Relaxed surfaces of Tc2SiGa3 (P4mm)

Miller indices refer to the conventional cell with roughly a = 3.2 Å, c = 8.2 Å. A slab's termination, or an adsorbate's site, needn't be the most stable one. Unless it was free, the lattice is the bulk crystal's, which may come from another functional.

A (001) slab (6 Ga, 2 Si and 4 Tc atoms, net moment 0.2 μB), relaxed in r2SCAN with the first 4 atoms held:
12
Lattice="3.1916 0 0 0 3.1916 0 0 0 29.4495" pbc="T T F"
Tc 1.596 1.596 12.624
Ga 0 0 13.996
Ga 1.596 1.596 15.454
Tc 0 0 16.913
Ga 1.596 1.596 7.383
Tc 0 0 8.698
Si 1.596 1.596 9.982
Ga 0 0 11.355
Si 1.596 1.596 18.093
Ga 0 0 19.481
Tc 1.596 1.596 20.837
Ga 0 0 22.053
